Relaxed surfaces of Hf2TaN4 (Fd-3m)

Miller indices refer to the conventional cell with roughly a = 9.0 Å. A slab's termination, or an adsorbate's site, needn't be the most stable one. Unless it was free, the lattice is the bulk crystal's, which may come from another functional.

A (111) slab (16 Hf, 32 N and 8 Ta atoms), relaxed in r2SCAN:
56
Lattice="6.3145 0 0 0 10.937 0 0 0 25.3115" pbc="T T F"
Hf 1.579 0.816 7.606
Ta 1.579 8.326 8.334
Ta 4.736 2.625 8.551
N 0.161 1.695 8.703
N 2.996 1.695 8.703
N 0.021 7.361 8.827
N 3.136 7.361 8.827
N 4.736 4.489 8.854
N 1.579 10.217 8.863
N 1.579 4.523 9.055
N 4.736 10.12 9.184
Hf 3.162 5.508 9.825
Hf 6.309 5.508 9.825
Hf 4.736 8.215 9.864
Hf 1.579 2.815 10.127
Hf 3.198 10.924 10.23
Hf 6.274 10.924 10.23
N 4.736 6.397 11.25
N 1.579 6.411 11.334
N 1.579 0.94 11.45
N 0.076 3.713 11.352
N 3.081 3.713 11.352
N 3.183 9.138 11.417
N 6.289 9.138 11.417
N 4.736 0.84 11.457
Ta 4.736 2.767 11.882
Ta 1.579 8.213 12.088
Hf 1.579 4.757 12.556
Hf 4.736 9.826 12.755
Ta 4.736 6.369 13.223
Ta 1.579 0.879 13.429
N 4.736 2.705 13.862
N 1.579 2.805 13.854
N 0.026 5.445 13.895
N 3.132 5.445 13.895
N 4.736 8.172 13.977
N 3.233 10.869 13.96
N 6.238 10.869 13.96
N 1.579 8.186 14.062
Hf 0.04 3.659 15.081
Hf 3.117 3.659 15.081
Hf 4.736 0.831 15.184
Hf 1.579 6.367 15.447
Hf 0.005 9.074 15.487
Hf 3.152 9.074 15.487
N 1.579 4.463 16.128
N 4.736 10.059 16.257
N 4.736 4.365 16.448
N 3.178 7.222 16.485
N 6.293 7.222 16.485
N 1.579 10.093 16.457
N 3.318 1.95 16.609
N 6.153 1.95 16.609
Ta 1.579 1.02 16.76
Ta 4.736 6.256 16.977
Hf 4.736 2.83 17.706

A (311) slab (32 Hf, 64 N and 16 Ta atoms), relaxed in r2SCAN:
112
Lattice="10.937 0 0 3.6457 12.0913 0 0 0 25.77" pbc="T T F"
Hf 4.649 6.837 7.766
N 5.496 5.066 8.134
N 10.242 1.856 8.196
N 6.33 7.838 8.151
N 4.635 2.017 8.293
N 11.8 7.992 8.285
N 7.25 10.873 8.297
N 11.141 4.84 8.391
N 12.982 10.974 8.37
Hf 12.634 6.122 8.753
Hf 13.521 9.084 8.755
Hf 0.042 0.018 8.907
Hf 5.028 0.102 8.857
Hf 0.946 2.986 8.899
Hf 7.223 6.042 8.929
Ta 8.549 2.366 8.992
Ta 10.13 8.516 8.98
Ta 4.632 3.607 9.197
Ta 6.382 9.538 9.207
N 2.727 4.166 9.435
N 7.221 1.032 9.546
N 8.217 4.234 9.543
N 3.681 7.131 9.545
N 4.497 10.137 9.466
N 9.959 10.396 9.542
N 9.009 7.007 9.557
N 1.782 1.106 9.66
Hf 11.829 11.292 10.031
Hf 10.09 5.196 10.128
N 10.077 0.166 10.816
N 11.073 3.347 10.814
N 11.924 6.268 10.786
N 12.818 9.366 10.785
N 4.596 0.266 10.907
N 6.491 6.278 10.866
N 5.577 3.299 10.987
N 7.384 9.283 10.964
Ta 4.606 6.858 11.228
Ta 2.715 0.823 11.261
Hf 1.938 4.429 11.446
Hf 6.443 1.354 11.549
Hf 3.652 10.375 11.455
Hf 7.386 4.373 11.595
Hf 8.301 7.388 11.593
Hf 9.197 10.43 11.576
Ta 9.974 1.938 11.718
Ta 11.763 7.998 11.735
N 2.77 2.555 12.248
N 3.661 5.476 12.249
N 9.173 5.475 12.216
N 4.554 8.544 12.241
N 5.422 11.456 12.246
N 10.957 11.544 12.217
N 8.156 2.481 12.337
N 9.951 8.549 12.401
Hf 4.567 3.561 12.904
Hf 6.37 9.63 12.866
N 11.923 4.642 13.369
N 13.718 10.709 13.433
N 5.514 1.735 13.524
N 6.383 4.646 13.529
N 7.276 7.714 13.521
N 8.167 10.636 13.522
N 10.917 1.646 13.553
N 12.701 7.715 13.554
Ta 10.111 5.192 14.035
Ta 11.9 11.252 14.052
Hf 1.74 2.76 14.194
Hf 2.636 5.802 14.177
Hf 3.551 8.818 14.175
Hf 4.494 11.836 14.221
Hf 7.285 2.816 14.315
Hf 8.999 8.761 14.324
Ta 4.577 0.276 14.509
Ta 6.331 6.333 14.542
N 3.553 3.907 14.806
N 5.36 9.891 14.783
N 2.695 0.833 14.863
N 4.446 6.913 14.904
N 8.152 0.933 14.954
N 9.055 3.824 14.985
N 9.95 6.923 14.984
N 10.801 9.844 14.956
Hf 11.784 7.994 15.642
Hf 10.045 1.898 15.739
N 9.155 12.084 16.11
N 0.07 0.067 16.224
N 0.978 2.795 16.228
N 7.256 6.06 16.225
N 1.928 6.184 16.213
N 2.72 8.957 16.227
N 6.44 3.054 16.304
N 8.21 9.025 16.335
Ta 4.555 3.652 16.563
Ta 6.305 9.583 16.573
Ta 11.744 4.675 16.79
Hf 3.714 7.148 16.841
Ta 13.325 10.824 16.778
Hf 2.263 0.997 16.913
Hf 7.25 1.081 16.863
Hf 9.991 10.204 16.871
Hf 8.353 4.107 17.015
Hf 9.24 7.068 17.017
N 8.892 2.217 17.4
N 10.733 8.35 17.379
N 3.687 2.317 17.473
N 10.074 5.198 17.485
N 6.302 11.174 17.477
N 4.607 5.352 17.619
N 5.441 8.124 17.636
N 11.632 11.335 17.574
Hf 6.288 6.353 18.004

A (110) slab (16 Hf, 32 N and 8 Ta atoms), relaxed in r2SCAN:
56
Lattice="6.3145 0 0 0 8.93 0 0 0 27.7033" pbc="T T F"
N 4.736 0.015 7.629
N 4.736 4.813 7.63
Hf 4.736 6.941 7.774
Hf 3.261 4.344 8.97
Hf 6.211 4.344 8.97
Ta 4.736 1.103 9.125
N 3.172 2.282 9.116
N 6.299 2.282 9.116
N 3.266 6.628 9.146
N 6.206 6.628 9.146
Ta 1.579 7.419 9.686
Hf 1.579 2.179 10.409
N 1.579 4.361 10.602
N 4.736 4.472 10.634
N 1.579 0.06 10.839
Hf 4.736 6.608 10.84
N 4.736 8.841 10.825
Ta 1.579 5.658 12.078
N 0.027 2.216 12.243
N 3.13 2.216 12.243
Hf 3.186 0.046 12.331
Hf 6.285 0.046 12.331
Ta 4.736 3.356 12.266
N 3.238 6.738 12.347
N 6.234 6.738 12.347
Hf 1.579 2.346 13.715
N 1.579 0.069 13.822
N 1.579 4.478 13.846
N 4.736 0.013 13.857
N 4.736 4.534 13.882
Hf 4.736 6.811 13.988
N 0.081 2.273 15.356
N 3.076 2.273 15.356
Hf 0.029 4.511 15.373
Hf 3.128 4.511 15.373
Ta 1.579 7.821 15.438
N 3.184 6.681 15.461
N 6.287 6.681 15.461
Ta 4.736 1.193 15.626
Hf 1.579 2.143 16.863
N 1.579 4.376 16.878
N 4.736 4.525 16.864
N 1.579 0.007 17.07
N 4.736 8.826 17.101
Hf 4.736 6.644 17.294
Ta 4.736 2.954 18.018
N 0.108 2.163 18.557
N 3.049 2.163 18.557
Ta 1.579 5.568 18.578
N 0.015 6.747 18.587
N 3.142 6.747 18.587
Hf 0.103 8.809 18.733
Hf 3.054 8.809 18.733
Hf 1.579 2.476 19.929
N 1.579 0.348 20.073
N 1.579 4.48 20.074
